Relaxed structures from a DFT study of interstitial N in InGaZnO4 (P2/m); Ga and Zn ordered in rows

They can include metastable forms, forms that only their symmetry keeps from distorting, and reference structures, such as a clean host or a free molecule. Many lattices were held, and may come from another functional. Learned potentials proposed many of the starting structures, and made any amorphous part.

A supercell with the defect (12 Ga, 12 In, 1 N, 48 O and 12 Zn atoms, net moment 1 μB), relaxed in r2SCAN:
85
Lattice="1.6403 4.7527 -8.5799 1.5974 -6.6892 -8.6074 -9.9304 5.6838 -0.0275" pbc="T T T"
O -0.129 -0.084 -16.927
O -5.003 2.797 -16.887
O -1.776 0.884 -15.027
O -6.617 3.769 -14.928
Ga -4.998 2.781 -14.792
Zn -0.079 -0.05 -14.651
O -6.508 5.688 -12.867
O -3.356 -0.038 -12.77
O -4.926 2.76 -12.84
O 1.628 -2.827 -12.65
O -0.038 -0.042 -12.647
O -1.647 2.818 -12.63
In 1.669 1.019 -11.924
In -6.537 3.737 -11.862
In -0.143 -1.98 -11.71
In -4.993 0.905 -11.625
In -1.678 0.909 -11.596
In -3.308 3.759 -11.644
O -4.969 4.671 -10.668
O -7.715 5.08 -10.656
O -6.686 7.606 -10.696
O -0.11 -3.894 -10.649
O -1.79 -1.014 -10.623
O -3.357 1.855 -10.615
O -5.029 -0.995 -10.53
O -6.663 1.916 -10.549
O 0.034 1.862 -10.531
O -1.685 4.732 -10.479
N 1.136 -1.225 -10.113
Zn -0.09 -3.85 -8.707
Zn -5.038 4.72 -8.697
Zn -6.676 7.531 -8.722
Ga -5.037 -1.005 -8.591
Zn -1.733 -0.999 -8.646
Ga -6.672 1.89 -8.601
Zn -3.343 1.858 -8.634
Ga -0.022 1.86 -8.593
Ga -3.352 7.579 -8.554
Ga -1.702 4.717 -8.542
O -3.435 -1.985 -8.387
O -5.07 0.882 -8.431
O -0.075 3.749 -8.361
Ga 1.508 -1.024 -8.251
O -1.623 0.939 -8.284
O -8.311 0.961 -8.271
O -6.729 3.762 -8.309
O -3.321 3.806 -8.258
O -8.363 6.584 -8.281
O -4.959 6.649 -8.3
O -0.164 -2.027 -8.032
O -5.053 -1.005 -6.473
O -6.656 1.845 -6.494
O -0.085 1.877 -6.376
O -1.719 4.703 -6.409
O -1.719 -0.907 -6.265
O -3.291 1.903 -6.347
O -8.396 4.678 -6.341
O -4.938 4.774 -6.311
O -6.575 7.594 -6.331
Ga -8.265 0.923 -6.199
Ga -3.34 3.788 -6.151
O 0.013 -3.834 -6.075
Ga -0.129 -1.93 -6.077
Zn -4.99 0.916 -6.052
Ga -1.679 0.953 -6.086
Ga -4.97 6.643 -6.102
Zn -3.379 -1.938 -6.032
Zn -6.625 3.761 -6.039
Zn -0.009 3.801 -6.038
Zn -8.302 6.665 -6.033
O -0.047 -1.793 -4.171
O -3.353 3.766 -4.199
O -4.947 0.925 -4.082
O -1.668 0.954 -4.147
O -6.612 3.797 -4.074
O -8.248 6.683 -4.058
In -3.335 1.867 -3.056
In -4.99 4.74 -3.057
In -1.674 -0.943 -2.99
In -6.618 1.875 -3.034
In 0.004 1.931 -3.031
In -8.275 4.771 -3.05
O -0.019 0.026 -2.001
O -4.962 2.83 -1.922
Zn -0.008 0.004 -0.032

A supercell with the defect (12 Ga, 12 In, 1 N, 48 O and 12 Zn atoms, net moment 1 μB), relaxed in HSE06:
85
Lattice="1.6403 4.7527 -8.5799 1.5974 -6.6892 -8.6074 -9.9304 5.6838 -0.0275" pbc="T T T"
O -0.142 -0.091 -16.942
O -5 2.802 -16.888
O -1.779 0.88 -15.022
O -6.612 3.771 -14.918
Ga -4.995 2.785 -14.784
Zn -0.08 -0.053 -14.638
O -6.522 5.69 -12.861
O -3.359 -0.039 -12.763
O -4.931 2.763 -12.832
O 1.627 -2.828 -12.633
O -0.03 -0.041 -12.63
O -1.65 2.818 -12.621
In 1.668 1.023 -11.909
In -6.536 3.737 -11.862
In -0.143 -1.981 -11.698
In -4.995 0.905 -11.628
In -1.679 0.91 -11.599
In -3.308 3.76 -11.644
O -0.11 -3.896 -10.651
O -4.97 4.675 -10.683
O -7.725 5.07 -10.664
O -6.681 7.608 -10.707
O -1.791 -1.011 -10.634
O -6.659 1.911 -10.553
O -3.359 1.855 -10.628
O -5.029 -0.994 -10.537
O 0.028 1.869 -10.539
O -1.683 4.73 -10.488
N 1.144 -1.224 -10.112
Zn -0.092 -3.851 -8.7
Zn -1.735 -0.997 -8.652
Zn -5.035 4.721 -8.706
Zn -6.675 7.536 -8.727
Ga -5.04 -1.007 -8.598
Ga -6.674 1.883 -8.606
Zn -3.342 1.86 -8.642
Ga -0.028 1.86 -8.604
Ga -1.705 4.715 -8.553
Ga -3.358 7.575 -8.565
O -3.444 -1.991 -8.397
O -5.075 0.875 -8.433
O -0.085 3.744 -8.367
Ga 1.512 -1.024 -8.252
O -1.62 0.943 -8.293
O 1.557 0.903 -8.261
O -8.304 0.957 -8.277
O -6.729 3.752 -8.312
O -3.315 3.809 -8.263
O -4.956 6.652 -8.308
O -0.16 -2.017 -8.034
O -5.056 -1.01 -6.468
O -6.664 1.839 -6.486
O -0.092 1.873 -6.364
O -1.722 4.702 -6.403
O -1.71 -0.9 -6.256
O -3.282 1.91 -6.336
O -8.394 4.678 -6.348
O -4.926 4.78 -6.301
O -6.566 7.601 -6.32
Ga -8.266 0.922 -6.192
O 0.016 -3.833 -6.098
Ga -0.123 -1.929 -6.08
Ga -1.677 0.956 -6.071
Ga -3.333 3.791 -6.141
Ga -4.967 6.646 -6.092
Zn -3.376 -1.938 -6.028
Zn -4.99 0.915 -6.048
Zn -6.619 3.76 -6.037
Zn -0.012 3.799 -6.027
Zn -8.303 6.668 -6.028
O -0.045 -1.804 -4.174
O -3.348 3.769 -4.188
O -4.946 0.927 -4.072
O -1.671 0.955 -4.137
O -6.61 3.8 -4.068
O -8.251 6.683 -4.047
In -3.336 1.868 -3.052
In -4.99 4.741 -3.056
In -8.274 4.77 -3.054
In -1.674 -0.943 -2.999
In -6.619 1.876 -3.043
In 0.003 1.93 -3.024
O -0.02 0.018 -2.016
O -4.966 2.83 -1.932
Zn -0.009 0 -0.041

A supercell with the defect (12 Ga, 12 In, 1 N, 48 O and 12 Zn atoms, net moment 1 μB), relaxed in PBEsol:
85
Lattice="1.6403 4.7527 -8.5799 1.5974 -6.6892 -8.6074 -9.9304 5.6838 -0.0275" pbc="T T T"
O -0.126 -0.083 -16.922
O -5.004 2.796 -16.888
O -1.774 0.885 -15.029
O -6.622 3.765 -14.931
Ga -4.998 2.781 -14.791
Zn -0.081 -0.053 -14.652
O -6.506 5.682 -12.866
O -3.355 -0.037 -12.767
O -4.922 2.759 -12.839
O 1.626 -2.827 -12.651
O -0.045 -0.047 -12.651
O -1.647 2.818 -12.632
In 1.666 1.02 -11.952
In -6.536 3.734 -11.867
In -0.141 -1.978 -11.691
In -4.994 0.904 -11.625
In -1.678 0.91 -11.595
In -3.308 3.76 -11.643
O -4.976 4.671 -10.666
O -7.715 5.09 -10.654
O -6.693 7.6 -10.699
O -0.108 -3.898 -10.648
O -1.793 -1.011 -10.615
O -6.665 1.916 -10.552
O -3.358 1.857 -10.612
O -5.029 -0.995 -10.531
O 0.036 1.859 -10.538
O -1.688 4.734 -10.48
N 1.146 -1.215 -10.11
Zn -0.089 -3.854 -8.711
Zn -5.034 4.723 -8.695
Zn -6.675 7.533 -8.726
Ga -5.037 -1.004 -8.592
Zn -1.732 -0.998 -8.642
Ga -6.672 1.89 -8.603
Zn -3.342 1.861 -8.634
Ga -0.02 1.857 -8.599
Ga -3.353 7.58 -8.556
Ga -1.701 4.715 -8.543
O -3.434 -1.984 -8.384
O -5.067 0.883 -8.429
O -0.072 3.748 -8.364
Ga 1.509 -1.028 -8.253
O -1.625 0.94 -8.283
O -8.315 0.96 -8.268
O -6.718 3.763 -8.303
O -3.322 3.806 -8.257
O -8.358 6.59 -8.274
O -4.961 6.65 -8.301
O -0.168 -2.037 -8.033
O -5.052 -1.003 -6.474
O -6.656 1.845 -6.495
O -0.085 1.877 -6.376
O -1.715 4.702 -6.413
O -1.723 -0.906 -6.275
O -3.295 1.904 -6.347
O -8.393 4.677 -6.345
O -4.938 4.775 -6.31
O -6.576 7.594 -6.333
Ga -8.265 0.921 -6.199
O 0.01 -3.835 -6.051
Ga -0.131 -1.928 -6.078
Zn -4.993 0.915 -6.052
Ga -1.68 0.955 -6.085
Ga -3.337 3.79 -6.146
Ga -4.97 6.645 -6.099
Zn -3.38 -1.938 -6.031
Zn -6.623 3.76 -6.04
Zn -0.01 3.798 -6.036
Zn -8.303 6.665 -6.036
O -0.047 -1.781 -4.173
O -3.348 3.769 -4.194
O -4.951 0.925 -4.084
O -1.668 0.952 -4.146
O -6.614 3.796 -4.077
O -8.247 6.681 -4.063
In -3.335 1.868 -3.059
In -4.989 4.741 -3.058
In -1.676 -0.944 -2.985
In -6.619 1.876 -3.032
In 0.004 1.929 -3.036
In -8.275 4.77 -3.048
O -0.018 0.026 -1.999
O -4.962 2.83 -1.924
Zn -0.007 0.003 -0.032

A supercell with the defect (12 Ga, 12 In, 1 N, 48 O and 12 Zn atoms, net moment 1 μB), relaxed in RPBE:
85
Lattice="1.6403 4.7527 -8.5799 1.5974 -6.6892 -8.6074 -9.9304 5.6838 -0.0275" pbc="T T T"
O -0.124 -0.084 -16.923
O -5.005 2.791 -16.896
O -1.775 0.886 -15.025
O -6.621 3.766 -14.928
Ga -4.998 2.778 -14.791
Zn -0.08 -0.052 -14.659
O -6.498 5.683 -12.865
O -3.351 -0.034 -12.766
O -4.916 2.755 -12.841
O 1.628 -2.822 -12.658
O -0.045 -0.046 -12.657
O -1.638 2.817 -12.632
In 1.668 1.016 -11.953
In -6.537 3.736 -11.868
In -0.14 -1.978 -11.708
In -4.992 0.906 -11.62
In -1.674 0.908 -11.59
In -3.306 3.758 -11.648
O -0.108 -3.892 -10.651
O -4.972 4.664 -10.662
O -6.697 7.604 -10.697
O -1.788 -1.017 -10.616
O -6.667 1.922 -10.554
O -3.354 1.858 -10.608
O -7.7 5.098 -10.628
O -5.027 -0.996 -10.531
O 0.048 1.852 -10.537
O -1.691 4.737 -10.478
N 1.138 -1.217 -10.114
Zn -0.089 -3.856 -8.713
Zn -5.042 4.722 -8.693
Zn -6.68 7.527 -8.726
Ga -5.039 -1.005 -8.593
Zn -1.732 -0.997 -8.643
Ga -6.674 1.892 -8.609
Zn -3.344 1.859 -8.63
Ga -0.018 1.855 -8.6
Ga -3.352 7.581 -8.557
Ga -1.704 4.714 -8.544
O -3.434 -1.982 -8.386
O -5.07 0.883 -8.439
O -0.072 3.747 -8.371
Ga 1.5 -1.032 -8.251
O -1.624 0.941 -8.291
O -8.315 0.961 -8.275
O -6.727 3.764 -8.307
O -3.326 3.807 -8.264
O -8.359 6.583 -8.272
O -4.96 6.651 -8.31
O -0.173 -2.042 -8.03
O -5.055 -1.002 -6.47
O -6.654 1.847 -6.494
O -0.085 1.878 -6.373
O -1.716 4.7 -6.406
O -1.728 -0.904 -6.274
O -3.297 1.902 -6.347
O -8.397 4.674 -6.328
O -4.944 4.775 -6.312
O -6.577 7.59 -6.335
Ga -8.262 0.923 -6.2
Ga -0.137 -1.927 -6.07
Zn -4.993 0.916 -6.052
Ga -1.679 0.956 -6.083
Ga -3.342 3.789 -6.15
Ga -4.97 6.645 -6.098
O 0.013 -3.835 -6.045
Zn -3.383 -1.938 -6.03
Zn -6.628 3.761 -6.037
Zn -0.007 3.8 -6.042
Zn -8.302 6.662 -6.035
O -0.049 -1.773 -4.168
O -3.355 3.766 -4.202
O -4.953 0.926 -4.085
O -1.666 0.951 -4.146
O -6.614 3.792 -4.075
O -8.243 6.686 -4.063
In -3.335 1.868 -3.064
In -4.989 4.741 -3.06
In -1.674 -0.943 -2.973
In -6.618 1.876 -3.019
In 0.005 1.933 -3.039
In -8.275 4.773 -3.049
O -0.015 0.033 -1.994
O -4.956 2.832 -1.922
Zn -0.006 0.004 -0.028
